Relaxed structures from a DFT study of these cases:
- the reaction MgI* + Cl* + HI(g) → MgI2* + HCl(g) at a top Mg atom (originally bonded to 5 Cl) on MgCl2(10-14)
- the reaction MgI2* → Mg vacancy + MgI2(g) at a top Mg atom (originally bonded to 5 Cl) on MgCl2(10-14)
- the reaction Mg* + 2 Cl* → Mg vacancy + MgCl2(g) at a top Mg atom (originally bonded to 5 Cl) on MgCl2(10-14)
- the reaction Mg* + 2 Cl* + 2 HI(g) → Mg vacancy + MgI2(g) + 2 HCl(g) at a top Mg atom (originally bonded to 5 Cl) on MgCl2(10-14)
- the etch reaction MgCl2(s) + 2 HI(g) → MgI2(g) + 2 HCl(g) of bulk MgCl2 (R-3m)
- a top Mg atom (originally bonded to 5 Cl) carrying 1 I (the surface has 1 Cl fewer) on MgCl2(10-14)
- a top Mg atom (originally bonded to 5 Cl) carrying 2 I (the surface has 2 Cl fewer) on MgCl2(10-14)

They can include metastable forms and reference structures, such as a clean host or a free molecule. Learned potentials proposed many of the starting structures, and made any amorphous part.

A slab (46 Cl, 2 I and 24 Mg atoms), relaxed in r2SCAN+rVV10 with the first 18 atoms held:
72
Lattice="13.0282 0 0 -5.1109 11.9838 0 0 0 27.5" pbc="T T F"
Cl 9.892 1.832 6.002
Cl 6.869 3.83 6.003
Cl 3.846 5.826 6.003
Cl 0.823 7.823 6.002
Cl -2.2 9.82 6
Cl 7.805 11.818 6
Cl 5.068 1.102 6.438
Cl 2.045 3.099 6.439
Cl -0.978 5.096 6.438
Cl 9.027 7.093 6.437
Cl 6.004 9.091 6.437
Cl 2.981 11.088 6.437
Mg 7.574 1.609 6.532
Mg 4.551 3.606 6.533
Mg 1.528 5.603 6.533
Mg -1.496 7.6 6.531
Mg 8.51 9.597 6.531
Mg 5.486 11.595 6.531
Mg 4.963 0.941 8.917
Mg 1.926 2.925 8.923
Mg -1.091 4.919 8.927
Mg 8.918 6.927 8.923
Mg 5.896 8.925 8.918
Mg 2.877 10.927 8.915
Cl 2.504 0.504 8.968
Cl 7.437 1.398 8.958
Cl -0.528 2.493 9.004
Cl 4.405 3.386 8.96
Cl 9.49 4.504 9.001
Cl 1.378 5.375 8.957
Cl 6.468 6.503 8.979
Cl -1.642 7.375 8.957
Cl 3.444 8.502 8.951
Cl 8.37 9.381 8.956
Cl 0.429 10.502 8.96
Cl 5.347 11.382 8.957
Cl 4.902 0.853 11.42
Cl 1.877 2.824 11.439
Cl 3.915 5.947 11.413
Cl 8.851 6.859 11.444
Cl 0.897 7.959 11.427
Cl 5.815 8.836 11.431
Cl -2.084 9.946 11.447
Cl 2.828 10.823 11.423
Mg 2.453 0.404 11.482
Mg -0.574 2.388 11.532
Cl 6.978 3.99 11.504
Mg 9.447 4.448 11.527
Cl -1.135 4.833 11.452
Mg 6.391 6.421 11.502
Mg 3.368 8.391 11.462
Mg 0.379 10.418 11.47
Cl 7.905 11.913 11.493
Cl 9.966 1.989 11.563
Mg 3.71 5.713 13.833
Mg 6.69 3.755 13.923
Mg 0.781 7.743 13.859
Mg -2.17 9.755 13.881
Cl 0.305 10.264 13.942
Mg 7.865 11.697 13.941
Cl 2.406 0.25 13.988
Mg 9.772 1.725 13.999
Cl -0.64 2.162 13.985
Cl 6.175 6.27 13.975
Cl 3.236 8.212 13.956
Cl 7.389 1.498 14.204
Cl 1.399 5.484 14.328
Cl 8.556 9.443 14.342
Cl 4.386 3.503 14.414
I 9.432 4.5 14.484
Cl -1.483 7.566 14.515
I 5.336 11.26 15.004

A slab (46 Cl, 2 I and 24 Mg atoms), relaxed in r2SCAN+rVV10 with the first 18 atoms held:
72
Lattice="13.0282 0 0 -5.1109 11.9838 0 0 0 27.5" pbc="T T F"
Cl 9.892 1.832 6.002
Cl 6.869 3.83 6.003
Cl 3.846 5.826 6.003
Cl 0.823 7.823 6.002
Cl -2.2 9.82 6
Cl 7.805 11.818 6
Cl 5.068 1.102 6.438
Cl 2.045 3.099 6.439
Cl -0.978 5.096 6.438
Cl 9.027 7.093 6.437
Cl 6.004 9.091 6.437
Cl 2.981 11.088 6.437
Mg 7.574 1.609 6.532
Mg 4.551 3.606 6.533
Mg 1.528 5.603 6.533
Mg -1.496 7.6 6.531
Mg 8.51 9.597 6.531
Mg 5.486 11.595 6.531
Mg 4.964 0.944 8.917
Mg 1.925 2.926 8.922
Mg -1.101 4.911 8.925
Mg 8.915 6.917 8.922
Cl 3.447 8.512 8.949
Mg 5.9 8.93 8.916
Cl 0.43 10.507 8.947
Mg 2.88 10.934 8.914
Cl 2.509 0.509 8.971
Cl 7.439 1.401 8.959
Cl -0.53 2.489 8.996
Cl 4.404 3.389 8.959
Cl 9.477 4.487 8.997
Cl 1.372 5.372 8.957
Cl 6.465 6.505 8.969
Cl -1.646 7.367 8.957
Cl 8.369 9.377 8.956
Cl 5.35 11.388 8.958
Cl 4.915 0.84 11.429
Cl 1.874 2.833 11.436
Cl -1.159 4.818 11.444
Cl 3.927 5.978 11.415
Cl 8.848 6.833 11.437
Cl 0.912 7.952 11.396
Cl 5.828 8.847 11.427
Cl -2.093 9.955 11.412
Cl 2.812 10.835 11.429
Mg 2.464 0.42 11.484
Mg -0.583 2.395 11.521
Cl 6.936 3.973 11.508
Mg 9.416 4.403 11.524
Mg 6.399 6.427 11.486
Mg 3.379 8.415 11.457
Mg 0.367 10.399 11.453
Cl 7.915 11.933 11.507
Cl 9.961 1.939 11.585
Mg 3.713 5.787 13.832
Mg 0.741 7.703 13.816
Mg -2.188 9.684 13.831
Mg 6.719 3.89 13.945
Cl 3.225 8.24 13.947
Cl 0.264 10.194 13.944
Mg 7.92 11.706 13.946
Cl 2.432 0.236 13.986
Cl -0.631 2.25 13.996
Cl 9.295 4.298 14.001
Cl 6.246 6.326 13.984
Mg 9.898 1.84 14.051
Cl 4.37 3.589 14.319
Cl 1.409 5.494 14.347
Cl -1.553 7.449 14.34
Cl 8.559 9.426 14.319
I 7.297 1.429 14.966
I 5.435 11.278 14.982

A slab (46 Cl, 2 I and 24 Mg atoms), relaxed in r2SCAN+rVV10 with the first 18 atoms held:
72
Lattice="13.0282 0 0 -5.1109 11.9838 0 0 0 27.5" pbc="T T F"
Cl 9.892 1.832 6.002
Cl 6.869 3.83 6.003
Cl 3.846 5.826 6.003
Cl 0.823 7.823 6.002
Cl -2.2 9.82 6
Cl 7.805 11.818 6
Cl 5.068 1.102 6.438
Cl 2.045 3.099 6.439
Cl -0.978 5.096 6.438
Cl 9.027 7.093 6.437
Cl 6.004 9.091 6.437
Cl 2.981 11.088 6.437
Mg 7.574 1.609 6.532
Mg 4.551 3.606 6.533
Mg 1.528 5.603 6.533
Mg -1.496 7.6 6.531
Mg 8.51 9.597 6.531
Mg 5.486 11.595 6.531
Mg 4.962 0.937 8.917
Mg 1.935 2.929 8.925
Mg -1.089 4.93 8.932
Mg 8.914 6.924 8.924
Mg 5.894 8.922 8.914
Mg 2.875 10.927 8.912
Cl 2.503 0.507 8.976
Cl 7.436 1.398 8.958
Cl -0.52 2.51 9.024
Cl 4.409 3.385 8.96
Cl 9.496 4.504 9.019
Cl 1.382 5.379 8.957
Cl 6.466 6.496 8.976
Cl -1.644 7.377 8.957
Cl 3.444 8.502 8.951
Cl 8.368 9.379 8.955
Cl 0.425 10.498 8.951
Cl 5.346 11.383 8.956
Cl 4.902 0.837 11.422
Cl 1.907 2.831 11.446
Cl 3.902 5.955 11.421
Cl 8.838 6.857 11.446
Cl 0.909 7.952 11.432
Cl 5.826 8.832 11.419
Cl -2.097 9.919 11.415
Cl 2.815 10.833 11.413
Mg 2.455 0.389 11.492
Cl 6.969 3.969 11.496
Cl -1.131 4.865 11.468
Mg 6.379 6.408 11.5
Mg 3.378 8.409 11.465
Mg 0.369 10.4 11.463
Cl 7.897 11.964 11.494
Cl 10.014 2.012 11.588
Mg -0.539 2.44 11.553
Mg 9.444 4.456 11.553
Mg -2.228 9.692 13.846
Mg 6.664 3.687 13.906
Mg 3.739 5.753 13.851
Mg 0.797 7.789 13.871
Cl 3.268 8.273 13.941
Cl 0.278 10.245 13.941
Mg 7.753 11.572 13.906
Cl 2.407 0.135 13.965
Mg 9.747 1.609 13.992
Cl 6.163 6.266 13.969
Cl 7.389 1.415 14.251
Cl 5.382 11.348 14.254
Cl 4.361 3.495 14.382
Cl -1.499 7.517 14.439
Cl 8.482 9.379 14.382
I -0.471 2.343 14.492
I 9.321 4.481 14.49
Cl 1.456 5.574 14.458

A slab (46 Cl, 2 I and 24 Mg atoms), relaxed in r2SCAN+rVV10 with the first 18 atoms held:
72
Lattice="13.0282 0 0 -5.1109 11.9838 0 0 0 27.5" pbc="T T F"
Cl 9.892 1.832 6.002
Cl 6.869 3.83 6.003
Cl 3.846 5.826 6.003
Cl 0.823 7.823 6.002
Cl -2.2 9.82 6
Cl 7.805 11.818 6
Cl 5.068 1.102 6.438
Cl 2.045 3.099 6.439
Cl -0.978 5.096 6.438
Cl 9.027 7.093 6.437
Cl 6.004 9.091 6.437
Cl 2.981 11.088 6.437
Mg 7.574 1.609 6.532
Mg 4.551 3.606 6.533
Mg 1.528 5.603 6.533
Mg -1.496 7.6 6.531
Mg 8.51 9.597 6.531
Mg 5.486 11.595 6.531
Mg 4.957 0.936 8.917
Cl 7.418 1.379 8.943
Mg 1.961 2.955 8.931
Mg -1.083 4.941 8.942
Mg 8.926 6.956 8.935
Mg 5.896 8.92 8.918
Mg 2.853 10.894 8.897
Cl 5.339 11.358 8.941
Cl 2.514 0.531 9.02
Cl -0.478 2.53 9.048
Cl 4.433 3.4 8.96
Cl 1.395 5.403 8.956
Cl 6.481 6.513 9.03
Cl -1.63 7.401 8.957
Cl 3.442 8.479 8.962
Cl 8.369 9.401 8.958
Cl 0.398 10.488 8.953
Cl 9.491 4.548 9.057
Cl 4.961 0.845 11.436
Cl 5.822 8.894 11.437
Cl 2.77 10.785 11.405
Cl 1.974 2.903 11.46
Cl -1.109 4.898 11.472
Cl 3.959 5.993 11.514
Cl 8.871 6.943 11.473
Cl 0.903 7.933 11.481
Mg 3.375 8.401 11.482
Cl -2.11 9.985 11.502
Mg 0.34 10.377 11.466
Cl 0.076 0.024 11.618
Mg 2.518 0.472 11.55
I 9.833 1.735 11.608
Mg -0.453 2.499 11.596
Mg 9.454 4.551 11.618
Mg 6.423 6.495 11.565
Cl 6.966 4.067 11.655
Mg 3.805 5.868 13.948
Mg 0.79 7.801 13.916
Mg -2.185 9.798 13.939
Cl 3.287 8.339 13.982
Cl 0.304 10.287 13.97
Cl 2.497 0.338 14.055
Cl -0.457 2.446 14.092
Mg 6.86 3.993 14.115
Cl 9.408 4.455 14.1
Cl 6.312 6.44 14.072
Mg 7.935 11.883 14.07
Mg 10.106 1.969 14.368
Cl 4.507 3.672 14.461
Cl 1.498 5.607 14.497
Cl -1.517 7.573 14.463
Cl 8.547 9.609 14.495
Cl 5.748 11.75 14.965
I 7.563 1.664 15.446

A molecule (2 I and 1 Mg atoms), relaxed in r2SCAN+rVV10:
3
pbc="F F F"
Mg 0 0 0
I 0.545 -0.178 -2.464
I -0.545 0.178 2.464
